Relaxed structures: amorphous Hf71Al21Zr8 oxide

A learned potential made each cell by melting and quenching, and DFT then relaxed it at 0 K.

A cell of the glass, with its volume free (Al8Hf25O68Zr3), relaxed in r2SCAN+rVV10:
104
Lattice="10.7674 0 0 0 10.7674 0 0 0 10.7674" pbc="T T T"
Hf 1.328 10.65 0.027
O 9.657 5.923 0.074
O 5.815 8.843 0.153
O 10.36 0.94 0.325
O 0.669 8.629 0.276
O 7.231 0.901 0.414
Hf 5.213 0.056 0.489
O 6.879 6.533 0.74
Hf 6.836 2.842 0.918
O 10.748 3.497 0.906
O 1.263 5.73 0.877
O 3.328 10.149 0.944
O 3.821 6.545 1.076
O 8.868 9.255 1.123
O 4.952 1.896 1.25
O 2.888 3.652 1.438
Al 10.398 5.227 1.478
O 1.791 1.162 1.692
O 5.58 4.258 1.666
Hf 7.085 8.45 1.736
Al 10.414 8.531 1.723
O 8.235 4.111 1.812
Hf 1.227 2.924 2.415
O 6.152 10.18 2.375
O 10.452 6.93 2.506
O 0.465 9.841 2.561
Hf 6.534 5.701 2.675
Al 3.935 7.084 2.713
Hf 4.328 3.161 2.842
O 5.618 7.546 2.853
Hf 2.698 10.587 2.915
O 6.779 2.239 3.065
O 8.016 7.102 3.137
O 10.487 4.437 3.193
O 3.074 8.527 3.252
O 4.382 5.508 3.576
O 8.878 1.187 3.733
Hf 8.648 3.217 3.666
O 3.807 1.298 3.756
Hf 6.997 0.374 3.899
O 2.427 3.616 3.939
O 0.484 1.762 3.958
Al 0.03 6.011 3.993
O 7.207 4.502 4.229
O 1.701 6.343 4.323
O 8.334 9.557 4.252
Hf 10.342 10.576 4.267
O 1.796 10.295 4.662
O 4.791 3.432 4.974
Hf 1.957 8.308 4.984
Hf 8.457 7.62 5.087
O 10.618 8.56 5.063
Hf 3.142 5.078 5.22
O 5.693 0.576 5.347
O 9.812 6.088 5.458
Al 4.303 1.715 5.576
O 9.469 3.248 5.567
Al 6.159 4.633 5.647
O 6.752 6.503 5.651
O 3.593 7.235 5.708
Zr 0.809 2.395 5.868
O 10.615 0.351 6.246
O 1.458 4.463 6.236
O 2.658 1.921 6.444
O 7.709 1.139 6.807
O 4.712 5.18 6.769
Hf 5.263 7.283 6.83
O 6.337 8.973 6.826
O 8.787 8.441 6.929
O 1.752 8.82 6.947
O 6.927 3.902 7.03
O 3.985 10.581 7.056
O 5.003 2.131 7.343
Hf 10.572 9.287 7.287
Hf 8.568 2.771 7.379
Hf 10.712 5.212 7.39
Hf 6.072 0.18 7.455
O 10.705 2.897 7.684
Al 3.1 9.337 7.88
O 0.188 7.075 8.011
Al 7.572 8.437 8.244
Zr 3.267 1.39 8.45
O 9.011 4.775 8.368
O 4.255 8.178 8.379
Zr 5.342 3.915 8.462
O 6.458 6.916 8.577
O 7.418 10.099 8.851
O 10.421 10.086 9.059
O 2.466 10.274 9.162
O 5.024 0.603 9.342
O 8.904 1.922 9.261
O 3.561 3.269 9.258
O 0.968 4.71 9.254
O 8.649 7.734 9.457
O 1.584 1.688 9.682
O 4.679 5.379 9.713
O 2.582 6.849 9.702
Hf 10.703 2.725 9.803
Hf 7.956 5.933 9.82
O 6.839 3.834 9.876
Hf 0.624 6.888 10.015
Hf 4.66 7.291 10.172
Hf 8.802 10.761 10.229
Hf 2.808 4.885 10.552

A cell of the glass, with its volume free (Al6Hf25O65Zr3), relaxed in r2SCAN+rVV10:
99
Lattice="10.6077 0 0 0 10.6077 0 0 0 10.6077" pbc="T T T"
O 2.715 5.17 0.045
O 1.86 2.548 0.335
Hf 1.394 7.5 0.279
O 5.275 5.559 0.427
O 8.395 10.134 0.368
O 4.707 2.394 0.51
O 10.045 3.439 0.719
O 0.207 6.04 0.783
Hf 6.162 3.699 0.948
Hf 9.093 8.359 0.985
O 6.513 8.247 1.186
Al 3.405 1.264 1.286
O 7.211 1.744 1.315
Hf 6.568 10.344 1.411
O 2.878 7.361 1.558
O 0.362 8.667 1.683
O 1.809 0.414 1.821
O 9.71 1.225 1.97
O 7.833 4.13 2.005
Hf 3.57 5.515 2.008
O 4.705 0.176 2.06
Hf 0.871 2.29 2.15
Hf 9.643 5.077 2.186
O 8.617 6.842 2.288
O 5.042 4.106 2.624
O 1.334 4.428 2.571
O 2.993 2.344 2.732
O 8.039 9.328 2.695
Hf 8.237 2.227 3.017
O 5.116 6.604 3.049
Hf 1.339 9.739 3.278
O 9.833 3.417 3.426
Hf 6.971 7.465 3.377
O 6.794 0.694 3.712
Al 4.853 10.456 3.823
O 3.107 5.638 4.041
O 3.218 9.721 4.009
O 1.534 7.83 4.099
O 10.076 5.774 4.206
O 5.643 8.896 4.165
O 1.24 1.32 4.338
Al 2.97 1.938 4.425
O 7.081 3.269 4.421
O 7.291 5.701 4.415
Hf 5.437 4.933 4.519
O 10.332 9.618 4.532
Hf 1.32 4.734 4.64
Hf 3.73 7.66 4.603
Hf 8.299 10.006 4.58
O 9.039 1.332 4.829
O 4.547 1.254 4.927
O 8.357 8.006 4.933
Hf 10.408 7.633 5.149
O 2.742 3.37 5.442
Zr 8.709 4.381 5.419
Al 0.003 1.723 5.64
Hf 6.459 1.801 5.724
O 4.947 6.458 5.663
O 0.016 3.52 5.778
O 1.012 6.188 6.091
O 7.144 10.474 6.195
O 5.298 3.658 6.251
O 3.08 8.179 6.433
O 7.97 2.984 6.692
Al 3.643 3.486 7.034
O 0.297 0.807 7.101
O 10.043 8.228 7.138
O 8.381 5.44 7.156
O 2.9 4.989 7.675
Al 1.551 6.123 7.715
O 6.188 1.738 7.788
O 3.209 1.966 7.838
O 4.777 10.248 7.926
Hf 6.786 3.897 8.067
Hf 3.357 8.917 8.164
Hf 6.792 10.188 8.167
Hf 10.252 9.956 8.342
Zr 9.101 6.848 8.434
O 8.543 0.5 8.596
O 6.17 5.753 8.642
O 7.44 8.331 8.593
O 1.674 9.881 8.564
O 0.742 3.124 8.657
O 4.782 3.69 8.792
O 0.182 5.723 8.754
O 2.279 7.191 8.955
Hf 1.656 1.397 9.069
Hf 4.737 1.55 9.234
Hf 4.106 5.655 9.2
O 4.631 7.714 9.296
O 7.451 3.243 9.829
O 10.243 8.347 9.785
O 0.005 0.653 9.97
O 6.096 0.15 10.066
Hf 6.415 7.223 10.083
O 3.248 0.553 10.166
Hf 0.881 4.251 10.202
O 8.355 6.657 10.319
Zr 8.858 1.493 10.478

A cell of the glass, with its volume free (Al8Hf25O66Zr2), relaxed in r2SCAN+rVV10:
101
Lattice="10.5789 0 0 0 10.5789 0 0 0 10.5789" pbc="T T T"
O 4.74 1.408 0.122
O 2.023 0.097 0.169
O 4.974 6.577 0.37
O 10.567 7.138 0.523
Al 7.32 4.445 0.588
Hf 2.972 1.785 0.82
O 7.809 6.336 0.789
O 8.424 0.293 0.854
Hf 1.067 9.073 0.877
Al 4.605 4.943 0.995
Zr 6.443 7.896 1.042
Hf 6.532 0.993 1.156
O 9.219 4.166 1.223
O 7.266 2.76 1.294
O 3.428 3.666 1.534
O 6.105 4.803 1.98
Hf 9.921 5.868 2.035
O 6.896 9.501 2.215
O 10.325 9.734 2.303
O 1.059 5.04 2.475
Al 8.603 10.203 2.546
O 2.348 1.343 2.702
O 10.455 2.155 2.691
O 5.156 0.862 2.759
O 3.885 5.825 2.773
O 4.61 8.578 2.819
Hf 8.759 3.043 2.906
O 2.068 8.885 2.911
O 7.778 1.138 3.175
Hf 2.599 4.241 3.335
O 6.903 7.043 3.318
O 8.62 5.206 3.474
O 10.24 7.291 3.513
Hf 3.53 10.495 3.605
Hf 5.957 5.215 3.88
Hf 3.256 7.429 3.927
Al 0.868 1.488 3.955
O 8.501 9.152 4.106
Hf 6.169 8.734 4.189
Hf 0.312 9.167 4.24
O 6.92 3.405 4.291
Hf 6.205 1.524 4.511
O 4.352 4.068 4.712
Hf 8.614 6.897 4.747
O 10.11 0.399 4.788
O 1.727 2.929 4.826
O 1.925 0.259 4.892
O 9.508 3.154 4.917
O 2.265 5.751 4.902
O 4.248 1.323 5.028
O 4.021 9.119 5.133
O 4.855 6.662 5.155
O 6.488 10.321 5.31
O 1.833 8.191 5.454
O 7.108 5.489 5.749
O 9.961 5.606 5.819
O 7.128 7.939 5.843
O 7.709 1.603 6.041
O 9.897 8.313 5.96
Hf 8.556 10.294 6.078
Hf 0.308 3.718 6.17
Hf 7.892 3.595 6.263
Hf 3.626 5.028 6.318
Hf 2.951 1.437 6.538
Hf 0.679 6.911 6.576
Al 6.16 6.735 6.741
Al 2.995 8.872 6.752
O 1.67 4.979 7.243
O 1.237 2.279 7.382
O 6.399 3.41 7.516
O 2.274 10.354 7.511
O 3.615 3.353 7.596
O 9.441 3.548 7.571
O 4.71 6.035 7.612
O 9.844 0.161 7.669
O 4.527 8.635 7.668
O 4.598 0.978 7.784
O 7.518 9.779 7.837
O 2.262 7.479 7.875
O 6.915 6.939 8.321
O 10.21 6.862 8.36
Hf 5.699 10.039 8.517
Al 2.139 3.877 8.73
Hf 0.909 0.729 8.901
Hf 5.313 2.66 8.884
Hf 4.114 7.261 9.262
Al 9.625 3.542 9.4
Hf 8.445 6.763 9.422
O 6.8 1.051 9.509
Hf 8.687 10.492 9.457
O 0.577 4.432 9.577
O 8.244 4.654 9.576
O 2.983 5.342 9.592
Zr 1.218 6.424 9.617
O 9.904 1.804 9.656
O 2.26 2.366 9.652
O 10.54 9.658 9.863
O 5.262 8.935 10.148
O 5.569 4.097 10.246
O 7.926 8.588 10.248
O 2.461 7.854 10.46

A cell of the glass, with its volume free (Al8Hf24O66Zr3), relaxed in r2SCAN+rVV10:
101
Lattice="10.7681 0 0 0 10.7681 0 0 0 10.7681" pbc="T T T"
Al 8.727 9.756 0.085
O 6.729 2.83 0.562
Al 8.222 6.644 0.627
Hf 1.278 2.924 0.715
Hf 1.181 10.136 0.713
Hf 8.618 3.676 0.822
O 4.811 0.942 0.863
O 1.874 4.788 0.926
O 0.848 8.249 0.958
O 8.753 1.597 1.063
O 4.66 4.955 1.054
Hf 0.713 6.371 1.329
O 4.538 8.235 1.3
O 7.448 9.87 1.318
O 9.469 5.665 1.481
O 1.015 1.21 1.643
Hf 6.77 1.065 1.658
O 7.19 7.072 1.888
O 10.392 3.39 2.082
O 2.738 10.02 2.201
O 2.804 2.888 2.314
O 2.617 6.683 2.266
Hf 3.381 4.847 2.538
Hf 6.136 8.546 2.474
O 10.443 10.154 2.641
Zr 3.719 1.057 2.715
O 7.802 4.08 2.766
Al 3.094 8.324 2.756
Zr 10.02 1.455 2.891
O 5.503 2.197 2.949
O 5.823 10.525 3.149
O 7.947 1.363 3.445
O 0.332 6.071 3.429
Hf 9.528 4.877 3.557
O 4.491 8.117 3.86
O 4.934 4.481 3.998
O 1.789 8.332 4.123
Zr 6.617 3.232 4.191
O 6.956 8.372 4.364
O 9.721 3.131 4.53
Hf 0.271 9.705 4.529
O 3.639 0.697 4.618
O 0.291 0.972 4.618
O 2.473 5.143 4.737
Hf 7.097 10.726 4.726
O 8.951 9.959 4.994
O 8.754 5.952 5.125
Hf 1.255 6.76 5.3
Al 4.008 4.668 5.469
O 10.404 8.001 5.459
O 6.478 1.638 5.644
Hf 5.257 7.985 5.729
Hf 8.417 8.094 5.797
Al 2.628 0.762 5.978
O 1.897 2.361 6.135
Hf 10.609 2.247 6.213
O 6.966 4.055 6.177
O 4.444 6.176 6.236
O 1.625 10.108 6.234
O 6.601 9.638 6.354
Al 8.384 5.009 6.591
O 4.247 3.438 6.712
O 6.787 7.009 6.691
O 2.328 7.462 6.898
O 9.72 3.932 6.953
O 9.53 0.987 7.288
O 0.111 6.242 7.282
O 4.464 8.795 7.373
Hf 6.122 2.57 7.472
O 3.157 0.731 7.74
O 8.552 8.589 7.772
Hf 2.686 2.794 8.036
Hf 2.453 9.328 8
Hf 3.511 6.278 8.057
O 5.748 0.729 8.184
O 0.627 2.629 8.215
O 8.452 5.811 8.2
O 2.195 4.779 8.356
Al 6.814 6.454 8.396
Hf 6.575 9.643 8.382
Hf 0.064 4.626 8.536
O 7.704 2.679 8.733
O 5.379 5.435 8.715
Hf 10.057 7.55 8.705
O 0.683 8.843 8.669
O 4.724 2.839 9.147
Hf 9.267 1.445 9.157
O 3.351 7.594 9.484
O 6.325 7.756 9.477
O 7.919 10.665 9.527
Hf 4.204 0.793 9.736
O 5.135 9.807 9.843
O 0.035 6.066 9.993
O 2.55 10.273 9.963
O 2.484 2.206 10.062
O 10.161 3.284 10.221
Hf 5.679 4.218 10.402
Al 4.754 8.198 10.352
O 8.95 8.009 10.514
O 10.229 10.673 10.461
O 7.501 5.206 10.598
